Relaxed structures: Rb3TaS2Se2

One point defect at a time was put into Rb3TaS2Se2: Se vacancy; Rb vacancy (next to 4 S and 2 Se); Xe interstitial. The perfect cell has 32 atoms. Its lattice was held, and the atoms relaxed.

A neutral Se vacancy in Rb3TaS2Se2 (Fmm2), 32-atom cell, relaxed in r2SCAN:
31
Lattice="-10.4079 0 0 5.2039 -6.3314 -8.4539 5.2039 -6.3314 8.4539" pbc="T T T"
S -3.393 -6.404 -5.639
S 3.393 -6.404 -5.639
Rb 0 -6.699 -4.261
Ta 5.204 -6.384 -4.291
Se 5.204 -8.412 -2.959
Se -5.204 -4.311 -3.006
Se 0 -10.365 -2.905
S -1.819 -6.271 -1.453
S 1.819 -6.271 -1.453
Rb -7.845 -3.087 -1.026
Rb -2.563 -3.087 -1.026
Rb -2.653 -9.431 -0.869
Rb 2.653 -9.431 -0.869
Ta 0 -6.284 -0.115
Rb 0 -12.535 -0.025
Rb -5.204 -6.187 0.115
Se -5.204 -2.159 1.115
Se 0 -8.327 1.209
Se 0 -4.207 1.154
Se 5.204 -10.713 1.349
S -3.317 -6.481 3.011
S 3.317 -6.481 3.011
Rb 2.576 -9.601 3.284
Rb 7.832 -9.601 3.284
Rb -2.577 -3.238 3.26
Rb 2.577 -3.238 3.26
Rb 0 -6.321 4.201
Ta -5.204 -6.026 4.155
S -1.82 -6.28 7.05
S 1.82 -6.28 7.05
Ta 0 -6.357 8.385

A neutral Se vacancy in Rb3TaS2Se2 (Fmm2), 32-atom cell, relaxed in PBEsol:
31
Lattice="-10.1953 0 0 5.0977 -6.2936 -8.3544 5.0977 -6.2936 8.3544" pbc="T T T"
S -3.292 -6.365 -5.58
S 3.292 -6.365 -5.58
Rb 0 -6.624 -4.211
Ta 5.098 -6.349 -4.23
Se -5.098 -4.279 -2.953
Se 0 -10.303 -2.867
Se 5.098 -8.38 -2.916
S -1.815 -6.236 -1.448
S 1.815 -6.236 -1.448
Rb -7.705 -3.056 -1.032
Rb -2.491 -3.056 -1.032
Rb 2.6 -9.378 -0.861
Rb 7.596 -9.378 -0.861
Ta 0 -6.252 -0.11
Rb 0 -12.462 -0.006
Rb -5.098 -6.135 0.118
Se -5.098 -2.159 1.098
Se 0 -8.293 1.204
Se 0 -4.183 1.156
Se 5.098 -10.636 1.337
S -3.231 -6.445 2.977
S 3.231 -6.445 2.977
Rb 2.521 -9.55 3.246
Rb 7.675 -9.55 3.246
Rb -2.531 -3.214 3.212
Rb 2.531 -3.214 3.212
Ta -5.098 -6.021 4.145
Rb 0 -6.287 4.162
S -1.814 -6.236 6.945
S 1.814 -6.236 6.945
Ta 0 -6.317 8.284

A neutral Rb vacancy (next to 4 S and 2 Se) in Rb3TaS2Se2 (Fmm2), 32-atom cell, spin-polarized, relaxed in r2SCAN:
{"group": "Imm2", "cell": {"a": 10.408, "b": 12.663, "c": 16.908}, "sites": [["Rb", "2a", 0, 0, 0.4972], ["Rb", "2b", 0, 0.5, 0.2478], ["Rb", "2b", 0, 0.5, 0.7489], ["Rb", "8e", 0.235, 0.2397, 0.9505], ["Rb", "8e", 0.248, 0.2501, 0.1958], ["S", "4c", 0.1718, 0.5, 0.4123], ["S", "4c", 0.1743, 0, 0.1706], ["S", "4c", 0.175, 0, 0.6632], ["S", "4c", 0.1751, 0.5, 0.9179], ["Se", "4d", 0, 0.1625, 0.3265], ["Se", "4d", 0, 0.1642, 0.8163], ["Se", "4d", 0, 0.3385, 0.5714], ["Se", "4d", 0, 0.341, 0.0767], ["Ta", "2a", 0, 0, 0.2494], ["Ta", "2a", 0, 0, 0.742], ["Ta", "2b", 0, 0.5, 0.4928], ["Ta", "2b", 0, 0.5, 0.9969]]}

A neutral Rb vacancy (next to 4 S and 2 Se) in Rb3TaS2Se2 (Fmm2), 32-atom cell, spin-polarized, relaxed in PBEsol (doubtful):
{"group": "Imm2", "cell": {"a": 10.195, "b": 12.587, "c": 16.709}, "sites": [["Rb", "2a", 0, 0, 0.4977], ["Rb", "2b", 0, 0.5, 0.248], ["Rb", "2b", 0, 0.5, 0.7486], ["Rb", "8e", 0.2351, 0.2395, 0.9499], ["Rb", "8e", 0.2483, 0.2495, 0.1959], ["S", "4c", 0.1751, 0.5, 0.4113], ["S", "4c", 0.1779, 0, 0.1711], ["S", "4c", 0.1781, 0.5, 0.917], ["S", "4c", 0.1783, 0, 0.6623], ["Se", "4d", 0, 0.1635, 0.328], ["Se", "4d", 0, 0.1651, 0.8163], ["Se", "4d", 0, 0.3377, 0.5716], ["Se", "4d", 0, 0.3403, 0.0774], ["Ta", "2a", 0, 0, 0.2506], ["Ta", "2a", 0, 0, 0.7421], ["Ta", "2b", 0, 0.5, 0.4927], ["Ta", "2b", 0, 0.5, 0.9971]]}

A neutral Xe interstitial in Rb3TaS2Se2 (Fmm2), 32-atom cell, relaxed in r2SCAN:
33
Lattice="-10.4079 0 0 5.2039 -6.3314 -8.4539 5.2039 -6.3314 8.4539" pbc="T T T"
S 3.402 -6.407 -5.553
S -3.349 -6.426 -5.498
Ta 5.206 -6.639 -4.204
Rb 0.027 -6.1 -4.238
Se 5.2 -8.793 -3.077
Se -5.271 -5.016 -2.482
S -1.777 -6.274 -1.472
S 1.844 -6.285 -1.483
Rb -2.426 -9.42 -0.948
Rb 2.512 -9.443 -0.941
Rb -2.69 -3.195 -0.85
Rb -7.652 -3.101 -0.937
Ta 0.04 -6.191 -0.147
Ta 5.314 -12.469 0.01
Rb 5.226 -6.94 0.135
Rb 0.064 -0.241 0.061
Se 0.05 -4.02 1.005
Se 5.356 -10.365 1.229
Se 0.039 -8.177 1.238
Se -5.239 -1.846 1.318
S -3.372 -6.377 2.82
S 3.407 -6.4 2.858
Rb 2.771 -9.647 3.056
Rb -2.864 -3.089 3.248
Rb -2.453 -9.552 3.338
Rb -7.668 -3.229 3.281
Rb -0.411 -5.366 3.962
Ta 5.228 -6.432 4.181
Xe 0.467 -8.243 4.984
Se 5.236 -8.52 5.431
Se -5.163 -4.413 5.529
S -1.677 -6.15 7.081
S 2.019 -6.199 7.291

A neutral Xe interstitial in Rb3TaS2Se2 (Fmm2), 32-atom cell, relaxed in PBEsol:
33
Lattice="-10.1953 0 0 5.0977 -6.2936 -8.3544 5.0977 -6.2936 8.3544" pbc="T T T"
S -3.241 -6.398 -5.454
S 3.301 -6.37 -5.493
Ta 5.11 -6.612 -4.153
Rb 0.039 -6.083 -4.186
Se 5.102 -8.761 -3.036
Se -5.123 -5.004 -2.424
S -1.758 -6.227 -1.462
S 1.852 -6.241 -1.468
Rb 2.453 -9.38 -0.934
Rb -2.374 -9.348 -0.937
Rb -2.623 -3.157 -0.852
Rb -7.485 -3.083 -0.935
Ta 0.051 -6.139 -0.132
Ta 5.192 -12.381 -0.015
Rb 0.06 -0.235 0.068
Rb 5.087 -6.89 0.163
Se 0.058 -3.964 0.999
Se 5.222 -10.277 1.195
Se 0.046 -8.115 1.258
Se -5.114 -1.833 1.285
S 3.286 -6.371 2.844
S -3.282 -6.342 2.785
Rb 2.692 -9.592 3.068
Rb -7.485 -3.206 3.228
Rb -2.784 -3.095 3.199
Rb -2.434 -9.504 3.261
Rb -0.311 -5.346 3.916
Ta 5.116 -6.4 4.152
Xe 0.36 -8.229 4.961
Se 5.134 -8.491 5.387
Se -5.06 -4.378 5.482
S -1.696 -6.108 6.969
S 1.979 -6.14 7.129
